Relaxed structures: R-3m RbLuS2(10-14) on Pm-3m KZnF3(110)

2 cells of RbLuS2(10-14) on 3 of KZnF3(110), with [1-210] along [001]; the film is strained by +2.2% and −3.4% in the plane and +0.7% along its normal. The learned potential PET-MAD placed the film on the substrate, for up to three pairs of terminations. DFT then relaxed up to 6 Å on each side of the interface, with the rest of the substrate held and the rest of the film rigid, and the same atoms of each slab alone.

The interface (63 F, 21 K, 14 Lu, 14 Rb, 28 S and 21 Zn atoms), relaxed in r2SCAN+rVV10:
161
Lattice="4.0344 0 0 0 17.1165 0 0 0 53.76" pbc="T T F"
F 2.018 4.292 6.972
F 2.018 9.997 6.972
F 2.018 15.703 6.972
K 4.034 5.515 8.048
K 4.034 11.221 8.048
K 4.034 16.926 8.048
F 4.032 2.564 8.13
F 4.032 8.27 8.13
F 4.032 13.975 8.13
Zn 2.015 2.871 8.188
Zn 2.015 8.576 8.188
Zn 2.015 14.282 8.188
F 2.017 1.279 9.382
F 2.017 6.984 9.382
F 2.017 12.69 9.382
F 2.014 4.135 9.73
F 2.014 9.84 9.73
F 2.014 15.546 9.73
F 0 0.022 10.977
K 0 2.811 11.004
F 0 5.727 10.977
Zn 2.017 5.703 10.973
K 0 8.517 11.004
F 0 11.433 10.977
Zn 2.017 11.408 10.973
K 0 14.222 11.004
Zn 2.017 17.114 10.973
F 2.017 1.426 12.409
F 2.017 4.279 12.409
F 2.017 7.132 12.409
F 2.017 9.985 12.409
F 2.017 12.837 12.409
F 2.017 15.69 12.409
K 0 0 13.835
F 0 2.853 13.835
Zn 2.017 2.853 13.835
K 0 5.705 13.835
F 0 8.558 13.835
Zn 2.017 8.558 13.835
K 0 11.411 13.835
F 0 14.264 13.835
Zn 2.017 14.264 13.835
F 2.017 1.426 15.261
F 2.017 4.279 15.261
F 2.017 7.132 15.261
F 2.017 9.985 15.261
F 2.017 12.837 15.261
F 2.017 15.69 15.261
F 0 0 16.688
Zn 2.017 0 16.688
K 0 2.853 16.688
F 0 5.705 16.688
Zn 2.017 5.705 16.688
K 0 8.558 16.688
F 0 11.411 16.688
Zn 2.017 11.411 16.688
K 0 14.264 16.688
F 2.017 1.426 18.114
F 2.017 4.279 18.114
F 2.017 7.132 18.114
F 2.017 9.985 18.114
F 2.017 12.837 18.114
F 2.017 15.69 18.114
K 0 0 19.541
F 0 2.853 19.541
Zn 2.017 2.853 19.541
K 0 5.705 19.541
F 0 8.558 19.541
Zn 2.017 8.558 19.541
K 0 11.411 19.541
F 0 14.264 19.541
Zn 2.017 14.264 19.541
F 2.017 1.426 20.967
F 2.017 4.279 20.967
F 2.017 7.132 20.967
F 2.017 9.985 20.967
F 2.017 12.837 20.967
F 2.017 15.69 20.967
F 0 0.016 22.33
K 0 2.754 22.341
K 0 14.29 22.348
F 0 5.74 22.427
Zn 2.017 5.705 22.409
K 0 8.574 22.363
F 0 11.4 22.381
Zn 2.017 11.424 22.39
Zn 2.017 17.096 22.391
F 2.017 15.546 23.603
F 2.017 9.881 23.715
F 2.017 1.403 23.774
F 2.017 4.361 23.937
F 2.017 7.051 24.022
F 2.017 12.654 23.977
F 0 2.914 25
F 0 14.072 25.083
Zn 2.017 14.286 25.112
Zn 2.018 2.783 25.165
K 0 5.591 25.218
Zn 2.017 8.646 25.229
F 0 8.364 25.293
K 0 11.39 25.306
K 0 0.013 25.673
F 2.017 15.68 26.353
F 2.017 1.575 26.636
F 2.017 10.045 26.551
S 4.034 3.903 28.153
S 4.034 12.308 28.291
Lu 2.016 2.141 28.712
Lu 2.017 10.613 28.693
Rb 2.016 6.362 28.812
Rb 2.016 14.892 28.791
S 4.034 0.376 28.988
S 4.034 8.801 28.954
S 2.016 2.266 31.383
S 2.016 10.764 31.363
Lu 4.034 0.469 31.637
Rb 4.034 4.733 31.613
Lu 4.034 8.998 31.63
Rb 4.034 13.28 31.582
S 2.016 7.218 31.922
S 2.016 15.806 31.923
S 0 0.6 34.315
S 0 9.158 34.315
Rb 2.017 3.073 34.587
Lu 2.015 7.351 34.586
Rb 2.017 11.631 34.587
Lu 2.015 15.91 34.586
S 4.032 5.546 34.86
S 4.032 14.104 34.86
S 2.017 7.459 37.269
S 2.017 16.018 37.269
Rb 0 1.374 37.541
Lu 4.032 5.653 37.54
Rb 0 9.932 37.541
Lu 4.032 14.211 37.54
S 2.014 3.847 37.814
S 2.014 12.406 37.814
S 0 5.761 40.223
S 0 14.319 40.223
Lu 2.015 3.954 40.494
Rb 2.017 8.234 40.495
Lu 2.015 12.512 40.494
Rb 2.017 16.792 40.495
S 4.032 2.149 40.768
S 4.032 10.707 40.768
S 2.016 4.078 43.207
S 2.016 12.637 43.207
Lu 4.032 2.32 43.455
Rb 0.001 6.53 43.484
Lu 4.032 10.878 43.455
Rb 0.001 15.088 43.484
S 2.014 0.488 43.594
S 2.014 9.046 43.594
S 4.034 2.296 46.146
S 4.034 10.854 46.146
Lu 2.013 0.45 46.157
Lu 2.013 9.008 46.157
Rb 2.019 4.792 46.73
S 4.03 7.378 46.651
Rb 2.019 13.351 46.73
S 4.03 15.937 46.651

The strained slab of R-3m RbLuS2(10-14) alone (14 Lu, 14 Rb and 28 S atoms), relaxed in r2SCAN+rVV10:
56
Lattice="4.0344 0 0 0 17.1165 0 0 0 32" pbc="T T F"
Rb 2.017 6.481 6.803
Rb 2.018 15.039 6.808
S 4.033 3.883 6.898
S 4.034 12.44 6.899
S 4.034 0.427 7.402
Lu 2.016 2.251 7.393
S 4.034 8.985 7.402
Lu 2.016 10.809 7.393
S 2.016 2.229 9.943
S 2.017 10.787 9.943
Lu 4.034 0.41 10.096
Rb 4.033 4.761 10.074
Lu 4.034 8.968 10.096
Rb 0 13.319 10.074
S 2.016 7.224 10.339
S 2.017 15.782 10.339
S 0 0.582 12.775
S 0 9.14 12.775
Rb 2.018 3.054 13.047
Lu 2.016 7.333 13.046
Rb 2.018 11.613 13.047
Lu 2.016 15.891 13.046
S 4.032 5.528 13.32
S 4.032 14.086 13.32
S 2.018 7.441 15.729
S 2.018 15.999 15.729
Rb 0 1.356 16.002
Lu 4.033 5.634 16
Rb 0 9.914 16.002
Lu 4.033 14.193 16
S 2.015 3.829 16.274
S 2.015 12.387 16.274
S 0 5.742 18.683
S 0 14.301 18.683
Lu 2.016 3.936 18.954
Rb 2.018 8.215 18.956
Lu 2.016 12.494 18.954
Rb 2.018 16.773 18.956
S 4.032 2.13 19.229
S 4.032 10.688 19.229
S 2.017 4.06 21.667
S 2.017 12.618 21.667
Lu 4.032 2.301 21.915
Rb 0.001 6.511 21.945
Lu 4.032 10.86 21.915
Rb 0.001 15.069 21.945
S 2.014 0.469 22.055
S 2.014 9.027 22.055
Lu 2.014 0.432 24.617
S 0 2.277 24.606
Lu 2.014 8.99 24.617
S 0 10.835 24.606
S 4.031 7.36 25.111
S 4.031 15.918 25.111
Rb 2.019 4.774 25.19
Rb 2.019 13.332 25.19
